Relaxed surfaces of SnGe (F-43m)

Miller indices refer to the conventional cell with roughly a = 6.2 Å. A slab's termination, or an adsorbate's site, needn't be the most stable one. Unless it was free, the lattice is the bulk crystal's, which may come from another functional.

A (100) slab with O added as an adsorbate (Ge12OSn12), relaxed in RPBE with the first 12 atoms held:
25
Lattice="8.8827 0 0 0 8.8827 0 0 0 22.1312" pbc="T T F"
Sn 2.227 1.923 5.729
Sn 6.668 1.923 5.729
Sn 2.211 7.934 6.484
Sn 6.653 7.934 6.484
Ge 4.433 6.62 7.321
Ge 8.874 6.62 7.321
Ge 0.006 2.201 7.395
Ge 4.447 2.201 7.395
Sn 0 0 9.03
Sn 4.441 0 9.03
Sn 0 4.441 9.03
Sn 4.441 4.441 9.03
Ge 2.202 4.496 10.566
Ge 6.679 4.489 10.569
Ge 2.241 0.015 10.673
Ge 6.644 0.013 10.673
Sn 2.086 2.296 12.219
Sn 6.83 2.287 12.225
Sn 2.509 6.646 12.224
Sn 6.393 6.643 12.223
Ge 4.461 3.389 12.964
Ge 0.01 6.116 13.178
Ge 4.451 5.745 13.978
O 0.008 4.574 14.068
Ge 0.019 2.712 14.181

A (100) slab with O added as an adsorbate (Ge12OSn12), relaxed in RPBE with the first 12 atoms held:
25
Lattice="8.8827 0 0 0 8.8827 0 0 0 22.1312" pbc="T T F"
Sn 2.227 1.923 5.729
Sn 6.668 1.923 5.729
Sn 2.211 7.934 6.484
Sn 6.653 7.934 6.484
Ge 4.433 6.62 7.321
Ge 8.874 6.62 7.321
Ge 0.006 2.201 7.395
Ge 4.447 2.201 7.395
Sn 0 0 9.03
Sn 4.441 0 9.03
Sn 0 4.441 9.03
Sn 4.441 4.441 9.03
Ge 2.233 4.472 10.519
Ge 6.648 4.555 10.535
Ge 6.652 0.034 10.706
Ge 2.233 8.84 10.7
Sn 2.162 2.293 12.193
Sn 6.875 2.377 12.214
Sn 2.51 6.553 12.23
Sn 6.304 6.639 12.24
Ge 4.505 3.437 13.047
Ge 0.405 5.249 13.35
O 7.967 6.419 13.461
Ge 0.099 2.779 14.011
Ge 4.433 5.798 14.033

A (100) slab with CO added as an adsorbate (CGe12OSn12), relaxed in RPBE with the first 12 atoms held:
26
Lattice="8.8827 0 0 0 8.8827 0 0 0 22.1312" pbc="T T F"
Sn 2.227 1.923 5.729
Sn 6.668 1.923 5.729
Sn 2.211 7.934 6.484
Sn 6.653 7.934 6.484
Ge 4.433 6.62 7.321
Ge 8.874 6.62 7.321
Ge 0.006 2.201 7.395
Ge 4.447 2.201 7.395
Sn 0 0 9.03
Sn 4.441 0 9.03
Sn 0 4.441 9.03
Sn 4.441 4.441 9.03
Ge 2.232 4.515 10.525
Ge 6.651 4.517 10.524
Ge 2.219 8.81 10.723
Ge 6.664 8.811 10.722
Sn 2.418 2.321 12.133
Sn 6.467 2.323 12.131
Sn 2.057 6.555 12.322
Sn 6.825 6.556 12.322
Ge 4.441 5.407 13.03
Ge 0.001 3.311 13.188
Ge 4.442 3.021 13.901
Ge -0.001 5.821 14.091
C 8.875 2.417 14.963
O 8.871 1.857 15.975

A (100) slab with CO added as an adsorbate (CGe12OSn12), relaxed in RPBE with the first 12 atoms held:
26
Lattice="8.8827 0 0 0 8.8827 0 0 0 22.1312" pbc="T T F"
Ge 0.009 6.007 5.827
Ge 4.45 6.007 5.827
Ge 0.062 3.656 6.702
Ge 4.504 3.656 6.702
Sn 2.277 2.214 7.341
Sn 6.718 2.214 7.341
Sn 2.227 6.613 7.378
Sn 6.669 6.613 7.378
Ge 2.221 0 9.03
Ge 6.662 0 9.03
Ge 2.221 4.441 9.03
Ge 6.662 4.441 9.03
Sn 4.462 0.061 10.568
Sn 8.861 0.058 10.569
Sn 0.003 4.445 10.662
Sn 4.44 4.446 10.663
Ge 4.629 2.208 12.247
Ge 8.705 2.207 12.246
Ge 0.154 6.723 12.215
Ge 4.285 6.723 12.214
Sn 6.661 7.674 13.09
Sn 2.226 1.283 13.218
Sn 2.221 7.24 14.05
Sn 6.667 1.631 14.068
C 2.207 2.37 15.307
O 2.183 2.982 16.278
